Relaxed surfaces of RbK3HfLu3NO7 (Pmn21)

Miller indices refer to the conventional cell with roughly a = 3.3 Å, b = 25.1 Å, c = 5.8 Å. A slab's termination, or an adsorbate's site, needn't be the most stable one. Unless it was free, the lattice is the bulk crystal's, which may come from another functional.

A (010) slab (2 Hf, 6 K, 6 Lu, 2 N, 14 O and 2 Rb atoms), relaxed in r2SCAN:
32
Lattice="3.3476 0 0 0 5.82 0 0 0 41.1248" pbc="T T F"
Rb 1.674 5.068 8.285
N 0 3.844 10.161
O 1.674 1.006 10.291
Hf 1.674 2.94 11.127
Lu 0 5.812 11.35
O 0 2.003 12.394
O 1.674 4.74 12.43
K 1.674 0.98 14.369
K 0 3.84 14.351
O 0 1.923 16.314
O 1.674 4.838 16.317
Lu 1.674 2.898 17.462
Lu 0 5.805 17.46
O 1.674 0.959 18.607
O 0 3.866 18.606
K 0 1.928 20.562
K 1.674 4.838 20.563
O 1.674 0.956 22.519
O 0 3.869 22.518
Lu 1.674 2.895 23.665
Lu 0 5.808 23.663
O 0 1.928 24.808
O 1.674 4.833 24.811
K 1.674 0.93 26.774
K 0 3.89 26.756
O 0 1.83 28.694
O 1.674 4.913 28.731
Lu 1.674 2.902 29.774
Hf 0 0.03 29.998
O 0 3.916 30.834
N 1.674 0.934 30.964
Rb 0 2.158 32.84

A (010) slab (4 Hf, 12 K, 12 Lu, 4 N, 28 O and 4 Rb atoms), relaxed in r2SCAN with the first 34 atoms held:
64
Lattice="3.3476 0 0 0 5.82 0 0 0 66.3235" pbc="T T F"
K 0 1.944 20.563
K 1.674 4.854 20.562
O 1.674 0.972 22.516
O 0 3.884 22.515
Lu 0 0.003 23.668
Lu 1.674 2.913 23.67
O 0 1.942 24.822
O 1.674 4.85 24.823
K 1.674 0.959 26.772
K 0 3.891 26.78
O 0 1.871 28.723
O 1.674 4.899 28.718
Hf 0 0.066 29.939
Lu 1.674 2.907 29.867
N 1.674 0.894 30.937
O 0 3.976 30.931
Rb 1.674 4.841 33.149
Rb 0 1.931 33.175
O 1.674 1.066 35.393
N 0 3.804 35.386
Hf 1.674 2.976 36.384
Lu 0 5.817 36.457
O 0 1.989 37.605
O 1.674 4.781 37.6
K 1.674 0.981 39.544
K 0 3.869 39.551
O 0 1.94 41.501
O 1.674 4.852 41.502
Lu 0 0.003 42.654
Lu 1.674 2.913 42.656
O 1.674 0.974 43.808
O 0 3.882 43.808
K 0 1.944 45.761
K 1.674 4.854 45.761
Rb 1.674 5.068 8.285
N 0 3.844 10.161
O 1.674 1.006 10.291
Hf 1.674 2.94 11.127
Lu 0 5.812 11.35
O 0 2.003 12.394
O 1.674 4.74 12.43
K 1.674 0.98 14.369
K 0 3.84 14.351
O 0 1.923 16.314
O 1.674 4.838 16.317
Lu 1.674 2.898 17.462
Lu 0 5.805 17.46
O 1.674 0.959 18.607
O 0 3.866 18.606
O 1.674 0.956 47.718
O 0 3.869 47.717
Lu 1.674 2.895 48.863
Lu 0 5.808 48.862
O 0 1.928 50.006
O 1.674 4.833 50.009
K 1.674 0.93 51.973
K 0 3.89 51.954
O 0 1.83 53.893
O 1.674 4.913 53.929
Lu 1.674 2.902 54.973
Hf 0 0.03 55.196
O 0 3.916 56.033
N 1.674 0.934 56.163
Rb 0 2.158 58.039
